Relaxed structures from a DFT study of an O vacancy near the interface of amorphous HfO2 on amorphous InGaZnO4

They can include metastable forms and reference structures, such as a clean host or a free molecule. Learned potentials proposed many of the starting structures, and made any amorphous part.

A periodic cell (Ga20Hf40In20O159Zn20), relaxed in r2SCAN:
259
Lattice="11 0 0 0 11 0 0 0 26.3517" pbc="T T T"
O 7.905 1.16 0.097
O 6.061 8.447 0.117
In 1.708 9.389 0.286
O 4.398 5.736 0.376
O 5.207 0.115 0.466
O 3.441 8.33 0.629
Ga 0.842 4.341 0.692
O 10.364 5.599 0.819
Zn 5.217 2.06 0.907
In 9.66 2.081 0.952
O 0.197 7.978 1.176
O 7.671 9.856 1.527
O 7.186 5.414 1.635
Zn 6.926 7.468 1.565
O 0.692 2.793 1.946
In 9.691 9.495 1.908
In 4.864 9.627 1.86
O 1.823 5.38 1.95
O 0.758 10.313 1.973
Zn 7.306 0.653 2.126
In 1.953 1.06 2.056
O 3.629 2.296 2.123
In 3.641 6.636 2.079
Ga 9.006 5.523 2.159
O 8.713 7.44 2.307
O 6.362 2.344 2.512
Ga 0.686 6.798 2.534
O 9.198 3.682 2.596
O 9.254 0.936 2.771
O 5.316 7.768 2.775
Zn 3.019 3.921 2.907
Zn 6.284 4.219 2.903
O 3.267 10.516 2.871
O 2.084 7.815 3.125
O 4.622 5.026 3.421
O 5.891 10.853 3.432
Zn 4.696 1.427 3.595
O 10.434 5.944 3.61
Ga 1.783 9.616 3.614
In 0.078 3.851 3.743
Zn 8.347 2.422 3.946
O 10.145 9.243 3.971
O 1.313 0.552 4.264
O 1.936 4.065 4.517
O 7.568 5.883 4.542
In 8.97 7.555 4.537
In 10.246 0.273 4.665
In 5.633 6.915 4.666
Ga 6.777 10.248 4.902
O 7.007 3.172 5.088
O 7.085 8.481 5.054
O 4.033 2.369 5.203
O 10.193 2.608 5.156
O 3.602 6.556 5.19
O 8.21 0.453 5.309
O 1.929 9.211 5.466
In 3.637 4.475 5.649
Ga 7.272 4.742 5.966
Zn 5.621 2.127 6.103
Ga 2.883 7.831 6.224
O 5.921 0.062 6.339
In 2.132 0.369 6.256
O 5.597 5.369 6.471
O 9.84 7.432 6.467
O 10.975 10.674 6.581
O 4.534 8.499 6.826
Zn 0.289 8.717 6.812
Ga 10.677 2.997 6.899
Ga 7.778 0.87 7.092
Ga 4.479 10.31 7.317
O 0.079 4.695 7.492
O 8.352 4.823 7.452
O 1.685 7.357 7.514
O 1.032 1.879 7.586
Ga 9.76 6.023 7.588
Zn 5.469 6.994 7.644
O 9.255 2.087 7.732
O 3.141 4.269 7.747
O 6.553 2.159 7.763
Zn 1.711 5.587 8.239
O 8.421 10.588 8.228
In 10.447 0.396 8.506
O 7.104 7.272 8.627
Zn 2.18 2.671 8.872
O 0.387 9.46 8.888
O 5.406 10.343 8.941
In 7.923 3.31 8.951
Ga 4.523 4.311 9.103
O 4.546 6.197 9.209
In 7.265 9.222 9.19
Zn 5.58 1.232 9.441
O 10.075 6.648 9.359
O 4.075 2.531 9.47
O 6.243 4.362 9.967
O 3.537 8.663 10.01
Ga 1.914 9.489 10.019
Ga 10.491 8.334 10.063
O 2.128 5.566 10.214
O 7.226 1.803 10.318
O 2.147 0.209 10.412
O 10.094 0.974 10.46
In 6.402 6.512 10.498
Ga 3.335 6.896 10.507
O 9.018 3.897 10.627
O 1.477 2.734 10.732
O 8.975 9.143 10.686
Ga 9.615 5.613 10.827
O 6.307 8.706 11.028
O 1.075 8.137 11.053
Ga 4.763 9.775 11.059
O 5.051 0.571 11.333
In 8.351 0.437 11.381
In 3.363 1.748 11.441
Zn 0.644 0.692 11.593
Ga 1.698 4.344 11.614
O 8.179 6.409 11.642
Zn 6.736 3.155 11.709
O 3.555 3.875 11.947
O 10.961 5.11 11.947
O 4.647 6.617 11.865
In 9.749 3.168 12.493
O 0.159 10.01 12.615
In 8.514 8.419 12.677
O 4.037 9.302 12.724
O 7.94 2.054 12.907
Ga 4.499 5.087 12.859
Ga 0.938 8.381 13.001
O 6.206 4.388 13.131
O 7.953 10.437 13.12
O 10.852 1.623 13.218
O 2.679 1.039 13.296
O 1.946 6.76 13.393
O 10.323 7.453 13.365
Zn 5.403 8.166 13.379
O 1.337 3.948 13.552
Zn 7.709 5.719 13.685
O 7.09 7.533 13.829
O 9.38 4.585 13.996
Hf 0.231 5.696 14.1
Zn 3.262 10.325 14.129
Zn 10.328 10.795 14.059
Hf 1.521 2.165 14.462
Hf 7.441 0.945 14.666
O 4.237 5.493 14.652
O 1.786 8.88 14.742
O 5.689 2.249 15.112
Hf 2.956 7.152 15.21
O 4.679 8.208 15.27
Hf 5.633 4.225 15.424
O 9.014 10.908 15.447
O 0.724 0.363 15.538
O 8.491 2.374 15.714
O 7.319 5.181 15.652
O 6.1 10.823 15.745
O 2.959 2.657 15.846
O 1.652 5.66 15.794
O 0.165 2.846 15.902
O 10.209 6.027 15.885
O 3.367 10.729 16.028
Hf 9.179 4.295 16.19
Hf 4.545 1.246 16.543
Hf 10.065 1.221 16.6
Hf 5.818 9.018 16.732
Hf 1.308 9.751 16.718
O 7.52 8.079 16.908
O 2.398 7.864 17.102
O 10.798 8.278 17.125
O 5.372 4.306 17.352
Hf 0.601 6.429 17.421
Hf 1.788 3.379 17.465
O 10.889 4.357 17.641
O 10.499 10.63 17.828
O 5.083 7.411 17.888
O 5.875 1.491 18.045
O 8.303 4.655 17.951
Hf 9.041 8.788 18.129
Hf 6.747 6.127 18.155
O 9.335 2.018 18.301
O 3.478 2.287 18.268
O 2.278 10.287 18.335
O 2.119 5.17 18.533
O 5.116 9.939 18.485
O 1.029 1.984 18.605
O 7.979 10.439 18.576
Hf 3.555 8.521 18.991
Hf 5.225 3.23 19.16
O 8.116 7.219 19.188
Hf 9.843 3.818 19.303
O 10.6 6.153 19.301
Hf 9.676 0.455 19.644
Hf 6.328 0.268 19.741
Hf 2.562 0.864 19.679
O 5.847 5.32 19.703
O 1.676 7.802 19.669
O 9.986 8.937 19.97
O 6.858 2.539 20.168
O 4.572 1.297 20.369
Hf 1.399 5.795 20.358
O 8.642 4.821 20.519
O 0.523 0.187 20.6
O 4.276 7.623 20.631
O 3.008 9.953 20.6
O 9.72 2.236 20.742
O 0.443 4.062 20.714
O 4.161 3.853 20.777
O 8.121 0.208 20.936
Hf 9.273 6.735 20.893
Hf 0.805 9.144 21.023
O 2.274 2.015 21.381
O 5.997 9.946 21.426
Hf 4.691 5.75 21.575
Hf 7.562 3.578 21.734
O 0.177 7.051 21.734
Hf 0.387 2.27 21.889
O 7.926 7.868 21.856
O 2.563 5.967 21.968
Hf 4.196 9.258 22.235
Hf 4.141 2.357 22.311
O 6.528 5.238 22.274
Hf 7.908 9.812 22.403
O 2.083 8.726 22.594
O 10.074 9.573 22.572
O 4.053 0.263 22.831
O 8.971 5.656 22.838
O 6.188 2.464 22.876
O 5.089 7.421 23.055
O 8.789 2.879 23.198
O 4.158 4.314 23.187
Hf 1.548 6.993 23.435
O 0.611 0.836 23.463
O 0.456 3.425 23.522
Hf 7.274 6.761 23.548
O 8.53 0.144 24.043
O 7.229 8.812 24.114
O 3.272 2.146 24.297
Hf 9.719 4.442 24.307
Hf 10.415 10.416 24.381
Hf 7.368 2.028 24.549
O 3.995 9.304 24.467
O 6.138 0.367 24.587
O 0.116 6.048 24.577
O 2.973 6.375 24.678
Hf 4.14 0.266 24.866
O 5.907 5.906 24.851
O 0.64 8.656 24.911
Hf 1.222 2.055 25.021
Hf 3.971 4.383 25.145
O 8.507 6.456 25.227
Hf 4.602 7.473 25.271
O 8.186 3.72 25.46
O 5.56 3.134 25.71
Hf 7.285 10.069 25.803
O 10.709 3.31 25.903
Hf 10.181 7.296 25.858
O 9.311 9.267 25.905
O 10.841 0.756 25.95
O 2.229 3.733 25.976
O 2.412 0.412 26.136
Zn 6.795 4.839 26.2

A periodic cell (Ga20Hf40In20O159Zn20, charge +2), relaxed in r2SCAN:
259
Lattice="11 0 0 0 11 0 0 0 26.3517" pbc="T T T"
O 7.894 1.071 0.031
O 6.037 8.465 0.139
In 1.718 9.36 0.233
O 5.177 0.175 0.429
O 4.43 5.712 0.428
Ga 0.882 4.423 0.707
O 3.417 8.295 0.686
In 9.534 2.222 0.838
O 10.353 5.632 0.848
Zn 5.205 2.1 0.966
O 0.203 7.984 1.211
O 7.695 9.808 1.525
Zn 6.972 7.589 1.629
O 7.164 5.51 1.737
In 1.901 1.108 1.833
In 4.835 9.643 1.756
Zn 7.29 0.683 1.935
In 9.735 9.569 1.911
O 0.793 10.322 1.899
O 0.812 2.938 2.001
O 1.827 5.495 1.993
In 3.668 6.625 2.133
O 3.654 2.259 2.191
Ga 9.012 5.584 2.176
O 6.635 2.548 2.256
O 8.734 7.481 2.444
O 9.233 3.753 2.621
Ga 0.697 6.886 2.63
O 9.252 0.982 2.674
O 5.296 7.836 2.806
O 3.267 10.584 2.82
Zn 2.864 3.859 2.873
Zn 6.111 4.272 2.887
O 5.886 0.029 3.214
O 2.053 7.892 3.354
O 4.446 4.95 3.509
Ga 1.787 9.726 3.623
Zn 4.304 1.103 3.692
Zn 8.128 2.502 3.719
O 10.44 5.995 3.69
In 0.033 3.888 3.783
O 10.299 9.332 4.011
O 1.235 0.658 4.069
In 10.223 0.398 4.608
O 1.902 4.035 4.583
In 9.065 7.638 4.604
Ga 6.848 10.516 4.649
In 5.739 7.351 4.762
O 7.269 8.794 4.878
O 6.799 3.278 4.951
O 7.425 6.128 4.989
O 8.204 0.687 5.234
O 10.2 2.647 5.233
O 3.786 2.084 5.39
O 3.826 6.702 5.35
O 2.508 9.719 5.506
In 3.599 4.601 5.597
O 5.576 0.081 5.901
In 2.107 0.821 5.941
Zn 5.603 2.086 6.045
Ga 7.179 4.67 6.069
Ga 3.118 8.134 6.237
O 9.879 7.484 6.545
O 0.086 10.799 6.599
O 5.011 8.396 6.77
Ga 10.697 3.101 6.929
Zn 0.264 8.844 6.911
O 5.543 4.884 6.972
Ga 8.121 0.898 7.083
Ga 5.821 9.969 7.278
O 8.444 4.657 7.422
O 1.826 7.635 7.414
O 1.211 2.038 7.48
O 0.095 4.79 7.535
O 6.734 2.025 7.632
Ga 9.684 6.046 7.632
O 7.766 10.16 7.608
O 3.058 4.507 7.655
Zn 5.638 6.814 7.707
O 9.473 1.941 7.893
Zn 1.703 5.849 8.18
In 0.078 0.592 8.71
Zn 2.272 3.069 8.725
Ga 4.767 4.331 8.732
O 7.244 7.153 8.718
O 0.311 9.408 8.883
In 7.974 3.215 8.997
O 5.532 10.28 9.033
O 4.177 2.596 9.186
O 4.632 6.169 9.248
Zn 5.582 1.223 9.392
O 10.077 6.65 9.399
In 7.422 9.093 9.395
O 6.332 4.285 9.943
Ga 1.929 9.422 9.935
O 3.557 8.65 9.997
O 1.897 0.229 10.085
Ga 10.501 8.312 10.137
O 2.058 5.712 10.164
O 7.259 1.666 10.296
O 10.189 0.904 10.549
O 1.481 2.861 10.483
Ga 3.408 6.865 10.507
O 9.068 3.839 10.648
In 6.42 6.397 10.591
Ga 9.612 5.576 10.845
O 9.01 9.172 10.758
Ga 4.786 9.76 11.043
O 1.084 8.21 11.101
O 6.296 8.637 11.104
O 4.854 0.601 11.195
In 3.209 1.795 11.209
In 8.44 0.446 11.491
Ga 1.67 4.399 11.516
Zn 6.71 3.09 11.697
O 8.209 6.397 11.679
Zn 0.657 0.465 11.807
O 3.474 3.857 11.907
O 10.976 5.113 11.943
O 4.643 6.576 11.901
In 9.76 3.138 12.543
O 4.067 9.319 12.706
O 10.96 9.868 12.718
In 8.569 8.403 12.804
O 7.896 2.038 12.921
Ga 4.448 5.019 12.861
O 2.394 0.91 13.007
O 6.172 4.358 13.094
Ga 0.919 8.308 13.056
O 7.95 10.416 13.191
O 10.727 1.531 13.297
O 1.947 6.687 13.406
O 10.327 7.355 13.395
Zn 5.406 8.148 13.381
O 1.268 3.832 13.492
Zn 7.689 5.681 13.689
O 7.087 7.502 13.855
O 9.368 4.562 14.001
Hf 0.249 5.606 14.12
Zn 3.218 10.307 14.074
Zn 10.242 10.728 14.186
Hf 1.498 2.083 14.441
Hf 7.431 0.933 14.731
O 4.215 5.441 14.65
O 1.788 8.836 14.723
O 5.69 2.225 15.129
Hf 2.956 7.1 15.223
O 4.666 8.17 15.262
Hf 5.616 4.201 15.438
O 0.694 0.314 15.542
O 7.304 5.152 15.639
O 8.959 10.886 15.582
O 8.509 2.365 15.742
O 2.961 2.608 15.772
O 1.658 5.58 15.811
O 6.068 10.797 15.754
O 0.193 2.823 15.868
O 10.214 5.997 15.886
O 3.315 10.744 15.94
Hf 9.15 4.291 16.2
Hf 4.53 1.211 16.539
Hf 10.085 1.224 16.659
Hf 5.81 8.981 16.729
Hf 1.291 9.71 16.721
O 7.515 8.057 16.918
O 2.379 7.826 17.091
O 10.786 8.253 17.126
Hf 1.779 3.367 17.411
O 5.353 4.304 17.358
Hf 0.585 6.394 17.426
O 10.861 4.313 17.636
O 5.066 7.392 17.893
O 10.492 10.605 17.864
O 5.862 1.476 18.039
O 8.28 4.652 17.964
Hf 9.034 8.781 18.137
O 3.461 2.28 18.231
Hf 6.74 6.12 18.185
O 9.318 2.004 18.344
O 2.3 10.262 18.302
O 1.016 1.929 18.506
O 2.097 5.143 18.523
O 5.096 9.927 18.462
O 7.966 10.421 18.605
Hf 3.547 8.499 18.995
Hf 5.202 3.211 19.151
O 8.11 7.212 19.201
Hf 9.821 3.821 19.32
O 10.591 6.12 19.303
Hf 2.538 0.847 19.649
Hf 6.307 0.256 19.738
Hf 9.646 0.441 19.672
O 5.839 5.303 19.723
O 1.67 7.78 19.666
O 9.979 8.9 19.987
O 6.833 2.513 20.16
O 4.541 1.284 20.346
Hf 1.399 5.772 20.353
O 0.509 0.185 20.591
O 8.632 4.821 20.553
O 4.271 7.616 20.647
O 2.982 9.937 20.593
O 0.446 4.03 20.691
O 9.674 2.239 20.793
O 4.143 3.845 20.773
Hf 9.274 6.743 20.905
O 8.095 0.203 20.956
Hf 0.802 9.13 21.028
O 2.258 2.009 21.346
O 5.977 9.931 21.431
Hf 4.689 5.732 21.581
Hf 7.537 3.548 21.725
O 0.186 7.031 21.739
Hf 0.381 2.261 21.873
O 7.905 7.856 21.86
O 2.562 5.942 21.972
Hf 4.179 9.242 22.233
Hf 4.113 2.349 22.291
O 6.528 5.216 22.291
Hf 7.888 9.802 22.404
O 2.083 8.702 22.6
O 10.083 9.566 22.572
O 4.021 0.247 22.817
O 6.146 2.435 22.858
O 8.991 5.691 22.87
O 5.083 7.406 23.085
O 4.159 4.31 23.19
O 8.68 2.947 23.293
Hf 1.554 6.966 23.433
O 0.617 0.843 23.452
O 0.399 3.429 23.512
Hf 7.279 6.737 23.548
O 8.53 0.114 24.025
O 7.244 8.767 24.129
O 3.258 2.156 24.285
Hf 9.688 4.466 24.361
Hf 10.415 10.438 24.362
O 6.139 0.315 24.535
O 3.971 9.294 24.508
Hf 7.27 2.045 24.578
O 0.129 6.042 24.609
O 2.982 6.359 24.706
Hf 4.136 0.272 24.84
O 5.925 5.876 24.884
O 0.639 8.649 24.906
Hf 1.206 2.11 24.987
Hf 4.006 4.374 25.148
O 8.52 6.386 25.265
Hf 4.609 7.452 25.276
O 5.584 3.091 25.679
O 8.252 3.635 25.668
Hf 7.314 10.041 25.764
O 10.813 0.848 25.935
O 10.772 3.392 25.922
Hf 10.192 7.3 25.872
O 9.332 9.264 25.903
O 2.273 3.736 26.021
O 2.391 0.413 26.107
Zn 6.856 4.877 26.273

A periodic cell (Ga20Hf40In20O159Zn20, charge +2), relaxed in r2SCAN:
259
Lattice="11 0 0 0 11 0 0 0 26.3517" pbc="T T T"
O 7.865 1.057 0.058
O 6.036 8.441 0.102
In 1.719 9.348 0.219
O 4.407 5.706 0.437
O 5.185 0.123 0.453
Ga 0.886 4.396 0.713
O 3.418 8.283 0.677
In 9.521 2.203 0.839
Zn 5.194 2.049 0.947
O 10.383 5.626 0.882
O 0.226 7.974 1.148
O 7.645 9.783 1.538
O 7.201 5.488 1.619
Zn 6.987 7.547 1.564
In 1.88 1.091 1.826
In 4.848 9.588 1.783
O 0.741 10.323 1.848
In 9.707 9.54 1.852
Zn 7.246 0.625 2.009
O 0.795 2.91 1.995
O 1.843 5.439 2.019
In 3.631 6.638 2.147
O 3.656 2.202 2.201
Ga 9.005 5.548 2.217
O 6.561 2.472 2.328
O 8.77 7.466 2.347
Ga 0.661 6.84 2.549
O 9.23 3.716 2.619
Zn 6.085 4.28 2.631
O 9.187 0.979 2.672
O 5.343 7.761 2.763
O 3.223 10.522 2.774
Zn 2.928 3.828 2.876
O 1.972 7.9 3.267
O 5.862 10.888 3.36
O 4.526 4.932 3.467
Ga 1.7 9.714 3.571
Zn 4.258 0.986 3.682
Zn 8.083 2.508 3.711
O 10.467 5.957 3.675
In 0.082 3.863 3.784
O 10.232 9.307 3.946
O 1.173 0.623 4.028
O 7.66 5.903 4.53
In 9.064 7.596 4.54
In 10.141 0.374 4.555
O 1.991 3.939 4.599
In 5.764 7 4.655
Ga 6.832 10.301 4.771
O 3.665 6.779 4.997
O 7.169 8.555 5.039
O 6.89 3.091 5.136
O 10.267 2.599 5.205
O 8.174 0.516 5.277
O 3.745 1.718 5.43
O 2.355 9.659 5.479
In 3.607 4.758 5.58
Ga 7.28 4.702 5.873
In 1.936 0.758 5.953
Zn 5.469 2.088 6.07
Ga 2.921 8.013 6.073
O 5.895 0.008 6.242
O 5.624 5.452 6.314
O 9.815 7.505 6.516
O -0.001 10.704 6.487
Ga 10.661 3.051 6.935
O 4.622 8.32 6.881
Zn 0.283 8.773 6.857
Ga 7.807 0.94 7.064
O 1.694 7.405 7.274
O 8.32 4.83 7.404
Ga 5.173 9.892 7.415
O 0.066 4.75 7.477
O 1.055 1.9 7.573
O 3.241 4.446 7.622
Ga 9.72 6.052 7.584
O 6.493 2.12 7.728
Zn 5.569 6.795 7.711
O 9.245 2.113 7.753
Zn 1.734 5.631 8.139
O 8.436 10.553 8.115
In 10.422 0.347 8.445
O 7.151 7.256 8.695
In 7.849 3.364 8.928
O 0.478 9.46 8.874
O 5.655 10.362 9.038
Zn 2.061 2.278 9.12
Ga 4.351 4.382 9.172
O 4.529 6.273 9.273
In 7.529 9.16 9.32
Zn 5.554 1.321 9.448
O 10.136 6.641 9.354
O 3.976 2.573 9.488
O 6.162 4.383 9.946
O 3.636 8.78 9.991
Ga 2.012 9.615 10.007
O 2.188 5.534 10.143
Ga 10.671 8.277 10.079
O 2.172 0.379 10.228
O 7.217 1.864 10.3
O 10.129 0.929 10.393
Ga 3.257 7.004 10.537
O 8.977 3.918 10.629
In 6.351 6.523 10.569
O 9.164 9.088 10.7
Ga 9.579 5.634 10.816
O 1.418 2.723 10.898
O 1.301 8.142 11.019
O 6.422 8.73 11.095
Ga 4.874 9.789 11.126
O 5.051 0.609 11.296
In 8.388 0.583 11.399
Zn 0.671 0.777 11.583
In 3.427 1.829 11.557
Ga 1.678 4.403 11.628
O 8.163 6.429 11.649
Zn 6.772 3.26 11.699
O 10.957 5.182 11.925
O 4.586 6.701 11.89
O 3.536 3.946 11.965
In 9.775 3.241 12.529
O 0.324 10.057 12.572
In 8.522 8.441 12.665
O 4.096 9.364 12.759
O 7.934 2.126 12.902
Ga 4.473 5.165 12.886
Ga 1.015 8.411 13.019
O 6.19 4.473 13.111
O 8.018 10.482 13.067
O 10.804 1.627 13.211
O 2.652 1.045 13.303
O 10.37 7.524 13.338
O 1.973 6.769 13.398
Zn 5.423 8.208 13.468
O 1.272 3.969 13.559
Zn 7.704 5.763 13.733
O 7.121 7.582 13.86
O 9.377 4.641 14.006
Zn 10.35 10.78 14.003
Hf 0.225 5.746 14.123
Zn 3.267 10.347 14.17
Hf 1.482 2.179 14.481
Hf 7.44 0.967 14.662
O 4.237 5.519 14.683
O 1.813 8.892 14.758
O 5.675 2.268 15.084
Hf 2.966 7.165 15.25
O 4.681 8.235 15.312
Hf 5.634 4.239 15.432
O 9.021 10.914 15.398
O 0.714 0.369 15.526
O 8.467 2.382 15.719
O 7.318 5.192 15.669
O 6.106 10.837 15.733
O 2.928 2.673 15.838
O 1.636 5.686 15.797
O 0.127 2.85 15.903
O 10.197 6.048 15.899
O 3.362 10.755 16.054
Hf 9.184 4.301 16.209
Hf 4.542 1.274 16.539
Hf 10.044 1.211 16.589
Hf 1.295 9.761 16.735
Hf 5.833 9.045 16.77
O 7.518 8.075 16.921
O 2.393 7.87 17.122
O 10.799 8.284 17.135
O 5.357 4.295 17.35
Hf 0.598 6.438 17.444
Hf 1.78 3.383 17.482
O 10.885 4.364 17.645
O 10.494 10.635 17.823
O 5.084 7.418 17.901
O 5.865 1.488 18.04
O 8.301 4.655 17.964
Hf 9.038 8.782 18.14
Hf 6.745 6.134 18.167
O 9.337 2.023 18.299
O 3.473 2.288 18.26
O 2.265 10.28 18.349
O 2.116 5.172 18.539
O 5.109 9.939 18.513
O 1.026 1.989 18.62
O 7.971 10.436 18.565
Hf 3.548 8.515 19.006
Hf 5.215 3.227 19.159
O 8.115 7.215 19.199
Hf 9.834 3.822 19.311
O 10.593 6.145 19.315
Hf 9.663 0.458 19.64
Hf 6.316 0.267 19.749
Hf 2.561 0.86 19.676
O 5.843 5.308 19.707
O 1.668 7.791 19.677
O 9.983 8.937 19.977
O 6.846 2.519 20.16
O 4.561 1.294 20.367
Hf 1.396 5.788 20.371
O 8.639 4.816 20.547
O 0.507 0.196 20.607
O 2.995 9.944 20.609
O 0.442 4.048 20.709
O 4.27 7.617 20.652
O 9.684 2.24 20.762
O 4.152 3.852 20.781
O 8.114 0.195 20.93
Hf 9.271 6.732 20.907
Hf 0.8 9.144 21.033
O 2.271 2.013 21.372
O 5.986 9.944 21.441
Hf 4.684 5.737 21.581
Hf 7.539 3.557 21.724
O 0.177 7.042 21.747
Hf 0.382 2.252 21.86
O 7.901 7.854 21.85
O 2.561 5.953 21.983
Hf 4.182 9.243 22.24
Hf 4.123 2.356 22.308
O 6.524 5.223 22.281
Hf 7.899 9.801 22.391
O 2.082 8.709 22.601
O 10.076 9.57 22.572
O 4.024 0.245 22.828
O 6.16 2.433 22.865
O 8.98 5.684 22.868
O 5.088 7.413 23.087
O 4.161 4.309 23.199
O 8.704 2.926 23.258
O 0.61 0.837 23.45
Hf 1.543 6.979 23.441
O 0.411 3.421 23.506
Hf 7.267 6.744 23.541
O 8.521 0.133 24.021
O 7.27 8.772 24.12
O 3.263 2.15 24.292
Hf 9.71 4.436 24.33
Hf 10.407 10.438 24.364
O 6.126 0.305 24.545
O 3.952 9.285 24.511
Hf 7.299 2.005 24.561
O 0.112 6.036 24.602
O 2.961 6.352 24.709
Hf 4.127 0.261 24.845
O 5.897 5.863 24.863
O 0.616 8.645 24.889
Hf 1.207 2.102 24.986
Hf 4.016 4.361 25.163
O 8.494 6.357 25.272
Hf 4.586 7.438 25.281
O 8.278 3.587 25.632
O 5.588 3.074 25.693
Hf 7.285 10.036 25.773
O 10.797 0.848 25.925
O 10.774 3.386 25.918
Hf 10.172 7.28 25.867
O 9.315 9.262 25.915
O 2.281 3.714 26.03
O 2.381 0.408 26.099
Zn 6.933 4.886 26.161
